Relaxed structures from a DFT study of SiH3N(CH3)2 adsorbed on Si-terminated ZrSi2(021) (axes c < a < b)

They can include metastable forms and reference structures, such as a clean host or a free molecule. Learned potentials proposed many of the starting structures, and made any amorphous part.

A slab (C2H9NSi37Zr18), relaxed in rev-vdW-DF2 with the first 30 atoms held:
67
Lattice="9.9472 0 0 -3.7619 9.2084 0 0 0 27.5" pbc="T T F"
Si 2.498 0.55 6
Si 4.559 3.619 6
Si 6.621 6.689 6
Si 7.399 1.712 6.352
Si -0.487 4.781 6.352
Si 1.575 7.851 6.352
Zr 9.669 0.187 7.045
Zr 1.783 3.256 7.045
Zr 3.845 6.326 7.045
Zr 4.782 1.242 7.301
Zr 6.844 4.311 7.301
Zr -1.041 7.381 7.301
Si -0.833 2.787 7.993
Si 1.229 5.856 7.993
Si 3.291 8.926 7.993
Si 2.007 0.879 8.345
Si 4.068 3.949 8.345
Si 6.13 7.018 8.345
Si 5.917 2.707 9.291
Si -1.969 5.777 9.291
Si 0.093 8.846 9.291
Si 8.756 0.8 9.642
Si 0.871 3.869 9.642
Si 2.932 6.939 9.642
Zr 3.141 2.345 10.335
Zr 5.202 5.414 10.335
Zr -2.683 8.484 10.335
Zr 6.14 0.33 10.591
Zr 8.202 3.4 10.591
Zr 0.316 6.469 10.591
Si 2.577 4.943 11.245
Si 0.513 1.895 11.27
Si 4.632 8.03 11.287
Si 5.43 3.025 11.645
Si -2.471 6.125 11.647
Si -0.42 9.201 11.668
Si 7.243 1.777 12.61
Si -0.662 4.884 12.581
Si 1.417 7.975 12.612
Si 4.317 5.995 12.968
Si -3.548 9.117 12.978
Si 2.239 2.916 13.073
Zr 6.66 4.436 13.598
Zr -1.262 7.53 13.635
Zr 4.57 1.397 13.661
Zr 1.629 5.568 13.736
Zr -0.398 2.487 13.855
Zr 3.744 8.517 13.94
Si 6.077 7.12 14.323
Si 4.019 4.08 14.472
Si 1.803 0.991 14.566
Si -0.855 5.024 14.926
Si 7.046 1.93 14.954
Si 1.099 8.167 14.98
H 1.62 5.404 15.714
H 4.165 7.361 15.717
Si 2.847 6.446 15.982
N 3.872 4.784 16.309
H 5.796 5.688 16.518
H 2.101 3.61 16.592
C 5.154 4.964 17.038
C 3.042 3.836 17.111
H 5.689 4.003 17.112
H 3.599 2.897 17.251
H 2.507 6.814 17.394
H 2.821 4.279 18.095
H 4.941 5.34 18.053

A slab (C2H9NSi37Zr18), relaxed in rev-vdW-DF2 with the first 30 atoms held:
67
Lattice="9.9472 0 0 -3.7619 9.2084 0 0 0 27.5" pbc="T T F"
Si 2.498 0.55 6
Si 4.559 3.619 6
Si 6.621 6.689 6
Si 7.399 1.712 6.352
Si -0.487 4.781 6.352
Si 1.575 7.851 6.352
Zr 9.669 0.187 7.045
Zr 1.783 3.256 7.045
Zr 3.845 6.326 7.045
Zr 4.782 1.242 7.301
Zr 6.844 4.311 7.301
Zr -1.041 7.381 7.301
Si -0.833 2.787 7.993
Si 1.229 5.856 7.993
Si 3.291 8.926 7.993
Si 2.007 0.879 8.345
Si 4.068 3.949 8.345
Si 6.13 7.018 8.345
Si 5.917 2.707 9.291
Si -1.969 5.777 9.291
Si 0.093 8.846 9.291
Si 8.756 0.8 9.642
Si 0.871 3.869 9.642
Si 2.932 6.939 9.642
Zr 3.141 2.345 10.335
Zr 5.202 5.414 10.335
Zr -2.683 8.484 10.335
Zr 6.14 0.33 10.591
Zr 8.202 3.4 10.591
Zr 0.316 6.469 10.591
Si 0.516 1.873 11.245
Si 2.57 4.961 11.287
Si 4.636 8.034 11.27
Si 5.414 3.056 11.646
Si -0.394 9.164 11.645
Si -2.482 6.131 11.668
Si 7.223 1.815 12.581
Si -0.645 4.905 12.612
Si 1.419 7.917 12.61
Si 2.256 2.927 12.968
Si 4.338 6.048 12.977
Si -3.584 9.056 13.073
Zr 4.598 1.367 13.597
Zr 6.623 4.46 13.634
Zr -0.432 2.499 13.737
Zr -1.254 7.536 13.661
Zr 1.683 5.45 13.94
Zr 3.726 8.626 13.856
Si 4.016 4.052 14.322
Si 1.957 1.012 14.472
Si 5.927 7.13 14.566
Si 7.03 1.955 14.927
Si -0.963 5.098 14.979
Si 1.222 8.07 14.954
H -0.442 2.332 15.714
H 2.096 4.3 15.721
Si 0.785 3.377 15.983
N 1.814 1.722 16.311
H 3.733 2.637 16.514
H 0.048 0.541 16.604
C 3.098 1.908 17.035
C 0.989 0.773 17.118
H 3.64 0.951 17.104
H -2.211 9.044 17.258
H 0.44 3.747 17.393
H 0.772 1.217 18.102
H 2.886 2.281 18.051

A slab (C2H9NSi37Zr18), relaxed in rev-vdW-DF2 with the first 30 atoms held:
67
Lattice="9.9472 0 0 -3.7619 9.2084 0 0 0 27.5" pbc="T T F"
Si 2.498 0.55 6
Si 4.559 3.619 6
Si 6.621 6.689 6
Si 7.399 1.712 6.352
Si -0.487 4.781 6.352
Si 1.575 7.851 6.352
Zr 9.669 0.187 7.045
Zr 1.783 3.256 7.045
Zr 3.845 6.326 7.045
Zr 4.782 1.242 7.301
Zr 6.844 4.311 7.301
Zr -1.041 7.381 7.301
Si -0.833 2.787 7.993
Si 1.229 5.856 7.993
Si 3.291 8.926 7.993
Si 2.007 0.879 8.345
Si 4.068 3.949 8.345
Si 6.13 7.018 8.345
Si 5.917 2.707 9.291
Si -1.969 5.777 9.291
Si 0.093 8.846 9.291
Si 8.756 0.8 9.642
Si 0.871 3.869 9.642
Si 2.932 6.939 9.642
Zr 3.141 2.345 10.335
Zr 5.202 5.414 10.335
Zr -2.683 8.484 10.335
Zr 6.14 0.33 10.591
Zr 8.202 3.4 10.591
Zr 0.316 6.469 10.591
Si 0.513 1.873 11.293
Si 2.571 4.941 11.275
Si 4.646 8.023 11.286
Si 5.41 3.052 11.664
Si -2.476 6.132 11.68
Si -0.426 9.183 11.673
Si 7.251 1.817 12.591
Si -0.657 4.902 12.588
Si 1.393 7.96 12.61
Si 2.272 2.965 12.957
Si 4.3 5.99 12.963
Si -3.565 9.081 13.022
Zr 4.568 1.395 13.633
Zr 6.619 4.46 13.643
Zr 1.655 5.547 13.834
Zr -1.267 7.54 13.761
Zr -0.386 2.516 13.895
Zr 3.727 8.615 13.887
Si 3.886 4.073 14.515
Si 5.864 7.057 14.513
Si 1.84 1.069 14.577
Si 7.032 1.954 14.923
Si 1.203 8.111 14.951
Si -0.798 5.021 15.054
H -1.856 8.661 15.364
Si -1.453 7.253 16.539
N -1.014 5.46 16.971
H 6.909 4.834 17.084
H 1.06 5.856 17.194
H -2.818 7.323 17.158
H -0.545 8.018 17.459
C 7.849 4.709 17.64
H 8.104 3.637 17.664
H 0.548 4.22 17.697
C 0.266 5.285 17.695
H 7.71 5.081 18.667
H 0.162 5.648 18.73

A slab (C2H9NSi37Zr18), relaxed in rev-vdW-DF2 with the first 30 atoms held:
67
Lattice="9.9472 0 0 -3.7619 9.2084 0 0 0 27.5" pbc="T T F"
Si 2.498 0.55 6
Si 4.559 3.619 6
Si 6.621 6.689 6
Si 7.399 1.712 6.352
Si -0.487 4.781 6.352
Si 1.575 7.851 6.352
Zr 9.669 0.187 7.045
Zr 1.783 3.256 7.045
Zr 3.845 6.326 7.045
Zr 4.782 1.242 7.301
Zr 6.844 4.311 7.301
Zr -1.041 7.381 7.301
Si -0.833 2.787 7.993
Si 1.229 5.856 7.993
Si 3.291 8.926 7.993
Si 2.007 0.879 8.345
Si 4.068 3.949 8.345
Si 6.13 7.018 8.345
Si 5.917 2.707 9.291
Si -1.969 5.777 9.291
Si 0.093 8.846 9.291
Si 8.756 0.8 9.642
Si 0.871 3.869 9.642
Si 2.932 6.939 9.642
Zr 3.141 2.345 10.335
Zr 5.202 5.414 10.335
Zr -2.683 8.484 10.335
Zr 6.14 0.33 10.591
Zr 8.202 3.4 10.591
Zr 0.316 6.469 10.591
Si 0.516 1.88 11.281
Si 2.577 4.957 11.283
Si 4.634 8.018 11.283
Si 5.401 3.052 11.664
Si -2.484 6.124 11.664
Si -0.418 9.19 11.665
Si 7.235 1.822 12.595
Si -0.652 4.892 12.596
Si 1.415 7.958 12.57
Si 2.27 2.938 13.011
Si 4.328 6.001 13.018
Si -3.559 9.066 13.014
Zr 4.563 1.387 13.636
Zr 6.627 4.456 13.635
Zr -1.257 7.527 13.635
Zr -0.38 2.483 13.87
Zr 1.668 5.585 13.879
Zr 3.709 8.621 13.877
Si 1.834 1.003 14.533
Si 3.876 4.069 14.539
Si 5.943 7.151 14.541
Si 7.036 1.974 14.929
Si -0.867 5.016 14.93
Si 1.207 8.101 15.014
H -1.213 8.52 17.003
H 4.175 1.122 17.09
N 0.887 8.264 17.142
H -0.679 6.823 17.158
H 5.906 0.76 17.334
H 1.828 5.765 17.253
H 3.47 7.627 17.422
C -0.493 7.851 17.501
C 4.886 0.448 17.596
Si 2.127 7.116 17.794
H -0.64 7.91 18.593
H 4.741 0.526 18.687
H 1.937 7.144 19.28

A slab (C2H9NSi37Zr18), relaxed in rev-vdW-DF2 with the first 30 atoms held:
67
Lattice="9.9472 0 0 -3.7619 9.2084 0 0 0 27.5" pbc="T T F"
Si 2.498 0.55 6
Si 4.559 3.619 6
Si 6.621 6.689 6
Si 7.399 1.712 6.352
Si -0.487 4.781 6.352
Si 1.575 7.851 6.352
Zr 9.669 0.187 7.045
Zr 1.783 3.256 7.045
Zr 3.845 6.326 7.045
Zr 4.782 1.242 7.301
Zr 6.844 4.311 7.301
Zr -1.041 7.381 7.301
Si -0.833 2.787 7.993
Si 1.229 5.856 7.993
Si 3.291 8.926 7.993
Si 2.007 0.879 8.345
Si 4.068 3.949 8.345
Si 6.13 7.018 8.345
Si 5.917 2.707 9.291
Si -1.969 5.777 9.291
Si 0.093 8.846 9.291
Si 8.756 0.8 9.642
Si 0.871 3.869 9.642
Si 2.932 6.939 9.642
Zr 3.141 2.345 10.335
Zr 5.202 5.414 10.335
Zr -2.683 8.484 10.335
Zr 6.14 0.33 10.591
Zr 8.202 3.4 10.591
Zr 0.316 6.469 10.591
Si 0.509 1.882 11.29
Si 2.58 4.952 11.281
Si 4.638 8.02 11.277
Si 5.414 3.049 11.67
Si -2.482 6.116 11.661
Si -0.416 9.193 11.659
Si 7.261 1.807 12.551
Si -0.645 4.883 12.601
Si 1.41 7.961 12.593
Si 2.26 2.935 13.021
Si 4.334 5.996 13.021
Si -3.568 9.075 13.016
Zr 4.563 1.391 13.648
Zr 6.638 4.45 13.648
Zr -1.261 7.538 13.626
Zr -0.438 2.483 13.937
Zr 1.681 5.558 13.87
Zr 3.728 8.643 13.852
Si 1.855 0.983 14.486
Si 5.935 7.144 14.536
Si 3.884 4.063 14.55
Si -0.862 5.096 14.928
Si 1.194 8.094 14.928
Si 6.986 1.943 14.988
H -0.185 2.671 16.047
H 9.193 0.342 17.006
Si 8.947 1.802 17.004
N 7.138 2.109 17.038
H 7.305 4.228 17.024
H 6.661 0.06 17.335
H 5.67 3.598 17.362
H 5.314 1.197 17.596
C 6.743 3.443 17.552
C 6.393 1.042 17.748
H -0.541 2.398 18.305
H 6.945 3.514 18.633
H 6.618 1.067 18.828
